Relaxed structures: Fm-3m NaH(100) on R-3c Al2O3(0001)

5 cells of NaH(100) on 3 of Al2O3(0001), with [001] along [1-210]; the film is strained by +3.7% and −0.2% in the plane and −0.4% along its normal. The learned potential PET-MAD placed the film on the substrate, for up to three pairs of terminations. DFT then relaxed up to 6 Å on each side of the interface, with the rest of the substrate held and the rest of the film rigid, and the same atoms of each slab alone.

The interface (48 Al, 40 H, 40 Na and 72 O atoms), relaxed in r2SCAN+rVV10:
200
Lattice="4.7491 0 0 -2.3745 12.3384 0 0 0 48" pbc="T T F"
Al 0.001 2.742 6.591
Al 2.375 6.855 6.591
Al 0.001 10.968 6.591
O 3.249 0.062 6.783
O 0.804 1.268 6.784
O 3.071 2.781 6.783
O 0.875 4.175 6.783
O 3.178 5.381 6.784
O 0.697 6.894 6.783
O -1.5 8.288 6.783
O 0.804 9.494 6.784
O -1.678 11.007 6.783
Al 2.375 1.37 7.666
Al 0 5.483 7.666
Al 2.375 9.595 7.666
Al 0 0 7.929
Al 2.375 4.112 7.929
Al 0 8.225 7.929
O 1.637 0.089 8.93
O 3.853 1.371 8.931
O 1.634 2.649 8.93
O -0.737 4.202 8.93
O 1.478 5.484 8.931
O -0.74 6.762 8.93
O 1.637 8.314 8.93
O -0.896 9.596 8.931
O 1.634 10.875 8.93
Al 0 2.741 9.805
Al 2.375 6.854 9.805
Al 0 10.967 9.805
Al 2.374 1.371 10.262
Al 0 5.484 10.262
Al 2.374 9.597 10.262
O 0.727 1.482 11.107
O 3.295 2.742 11.107
O 0.727 4.001 11.107
O 3.102 5.595 11.107
O 0.92 6.855 11.107
O 3.102 8.114 11.107
O 0.727 9.708 11.107
O -1.454 10.967 11.107
O 0.727 12.227 11.107
Al 0 0 11.945
Al 2.375 4.113 11.945
Al 0 8.226 11.945
Al 0 2.742 12.428
Al 2.374 6.855 12.428
Al 0 10.967 12.428
O 1.454 0 13.266
O 4.022 1.26 13.266
O 1.647 2.853 13.266
O 3.829 4.113 13.266
O 1.647 5.372 13.266
O -0.727 6.966 13.266
O 1.454 8.226 13.266
O -0.727 9.485 13.266
O 1.647 11.079 13.266
Al 2.374 1.371 14.104
Al 0 5.484 14.104
Al 2.374 9.597 14.104
Al 0 0 14.587
Al 2.375 4.113 14.587
Al 0 8.226 14.587
O 3.102 0.111 15.425
O 0.92 1.371 15.425
O 3.102 2.631 15.425
O 0.727 4.224 15.425
O 3.295 5.484 15.425
O 0.727 6.743 15.425
O 3.102 8.337 15.425
O 0.92 9.597 15.425
O -1.647 10.856 15.425
Al 0 2.742 16.263
Al 2.374 6.855 16.263
Al 0 10.967 16.263
Al 2.374 1.371 16.745
Al 0 5.484 16.745
Al 2.374 9.597 16.745
O 4.022 1.482 17.583
O 1.454 2.742 17.583
O -0.727 4.001 17.583
O 1.647 5.595 17.583
O -0.92 6.855 17.583
O 1.647 8.114 17.583
O -0.727 9.708 17.583
O 1.454 10.967 17.583
O -0.727 12.227 17.583
Al 2.37 4.115 18.414
Al 0.002 8.223 18.421
Al -2.373 12.336 18.414
Al -0.004 2.744 18.895
Al 2.377 6.86 18.903
Al -0.001 10.96 18.907
O 0.734 1.269 19.749
O 3.102 2.833 19.749
O 0.902 4.111 19.729
O 3.119 5.382 19.74
O 0.727 6.959 19.735
O 3.269 0.005 19.762
O -1.47 8.241 19.769
O 0.75 9.502 19.775
O -1.638 11.061 19.773
Al 2.365 1.385 20.708
Al -0.002 5.481 20.691
Al 2.386 9.585 20.779
Al 4.744 0.015 20.996
Al 2.368 4.111 21
Al 0.014 8.223 21.006
O 1.472 5.424 21.832
O 1.548 0.13 21.936
O 3.856 1.312 21.921
O 1.659 2.701 21.903
O -0.809 4.204 21.906
O -0.694 6.821 21.905
O 1.694 10.942 21.925
O 1.573 8.299 21.952
O -0.835 9.551 21.957
Al 2.379 6.805 22.348
Al 0.018 11.014 22.311
Al -0.009 2.739 22.368
Na 0.01 5.42 23.712
Na 2.38 1.537 23.759
H 2.424 6.332 23.897
Na 0.085 8.66 24.049
H 0.05 11.143 24.03
H 0.005 2.679 24.068
Na 2.444 11.047 24.105
H 2.42 9.241 25.091
H 0.056 6.897 25.324
Na 2.429 7.235 25.582
H 2.416 1.873 26.689
Na 0.043 1.973 26.952
H 2.424 11.917 27.006
Na 0.05 11.762 27.155
Na 2.421 4.32 27.348
Na 2.425 9.545 27.324
H 0.047 4.265 27.363
Na 0.051 6.79 27.476
H 0.05 9.428 27.451
H 2.425 6.652 27.559
H 0.048 1.914 29.72
Na 2.423 1.914 29.72
Na 0.048 4.382 29.72
H 2.423 4.382 29.72
H 0.048 6.85 29.72
Na 2.423 6.85 29.72
Na 0.048 9.317 29.72
H 2.423 9.317 29.72
H 0.048 11.785 29.72
Na 2.423 11.785 29.72
Na 0.048 1.914 32.091
H 2.423 1.914 32.091
H 0.048 4.382 32.091
Na 2.423 4.382 32.091
Na 0.048 6.85 32.091
H 2.423 6.85 32.091
H 0.048 9.317 32.091
Na 2.423 9.317 32.091
Na 0.048 11.785 32.091
H 2.423 11.785 32.091
H 0.048 1.914 34.461
Na 2.423 1.914 34.461
Na 0.048 4.382 34.461
H 2.423 4.382 34.461
H 0.048 6.85 34.461
Na 2.423 6.85 34.461
Na 0.048 9.317 34.461
H 2.423 9.317 34.461
H 0.048 11.785 34.461
Na 2.423 11.785 34.461
Na 0.048 1.914 36.832
H 2.423 1.914 36.832
H 0.048 4.382 36.832
Na 2.423 4.382 36.832
Na 0.048 6.85 36.832
H 2.423 6.85 36.832
H 0.048 9.317 36.832
Na 2.423 9.317 36.832
Na 0.048 11.785 36.832
H 2.423 11.785 36.832
H 0.05 1.918 39.19
Na 2.432 1.921 39.194
Na 0.057 4.389 39.194
H 2.425 4.385 39.19
H 0.05 6.853 39.19
Na 2.432 6.857 39.194
Na 0.057 9.324 39.194
H 2.425 9.321 39.19
H 0.05 11.788 39.19
Na 2.432 11.792 39.194
Na 0.049 1.914 41.551
H 2.418 1.913 41.573
H 0.044 4.381 41.573
Na 2.423 4.382 41.551
Na 0.049 6.849 41.551
H 2.418 6.848 41.573
H 0.044 9.316 41.573
Na 2.423 9.317 41.551
Na 0.049 11.785 41.551
H 2.418 11.784 41.573

The strained slab of Fm-3m NaH(100) alone (40 H and 40 Na atoms), relaxed in r2SCAN+rVV10:
80
Lattice="4.7491 0 0 -2.3745 12.3384 0 0 0 30.24" pbc="T T F"
H 0.045 1.889 6.829
Na 2.423 1.889 6.845
Na 0.046 4.357 6.848
H 2.422 4.358 6.83
H 0.048 6.822 6.836
Na 0.056 9.286 6.849
H 2.423 9.294 6.83
H 0.047 11.757 6.831
Na 2.424 11.754 6.846
Na 2.428 6.816 6.853
Na 0.047 1.882 9.206
H 2.417 1.888 9.207
Na 2.423 4.348 9.207
H 0.043 4.351 9.207
Na 0.05 6.819 9.211
H 2.42 6.822 9.212
H 0.047 9.294 9.213
Na 2.427 9.297 9.21
Na 0.048 11.748 9.209
H 2.421 11.755 9.213
H 0.051 1.885 11.559
Na 2.425 1.885 11.559
Na 0.051 4.353 11.559
H 2.425 4.353 11.559
H 0.051 6.821 11.559
Na 2.425 6.821 11.559
Na 0.051 9.288 11.559
H 2.425 9.288 11.559
H 0.051 11.756 11.559
Na 2.425 11.756 11.559
Na 0.051 1.885 13.929
H 2.425 1.885 13.929
H 0.051 4.353 13.929
Na 2.425 4.353 13.929
Na 0.051 6.821 13.929
H 2.425 6.821 13.929
H 0.051 9.288 13.929
Na 2.425 9.288 13.929
Na 0.051 11.756 13.929
H 2.425 11.756 13.929
H 0.051 1.885 16.299
Na 2.425 1.885 16.299
Na 0.051 4.353 16.299
H 2.425 4.353 16.299
H 0.051 6.821 16.299
Na 2.425 6.821 16.299
Na 0.051 9.288 16.299
H 2.425 9.288 16.299
H 0.051 11.756 16.299
Na 2.425 11.756 16.299
Na 0.051 1.885 18.67
H 2.425 1.885 18.67
H 0.051 4.353 18.67
Na 2.425 4.353 18.67
Na 0.051 6.821 18.67
H 2.425 6.821 18.67
H 0.051 9.288 18.67
Na 2.425 9.288 18.67
Na 0.051 11.756 18.67
H 2.425 11.756 18.67
H 0.052 1.889 21.028
Na 2.434 1.892 21.033
Na 0.06 4.36 21.033
H 2.427 4.356 21.028
H 0.052 6.824 21.028
Na 2.434 6.827 21.033
Na 0.06 9.295 21.033
H 2.427 9.291 21.028
H 0.052 11.759 21.028
Na 2.434 11.763 21.033
Na 0.051 1.885 23.39
H 2.421 1.884 23.411
H 0.046 4.352 23.411
Na 2.426 4.353 23.39
Na 0.051 6.82 23.39
H 2.421 6.819 23.411
H 0.046 9.287 23.411
Na 2.426 9.288 23.39
Na 0.051 11.756 23.39
H 2.421 11.755 23.411
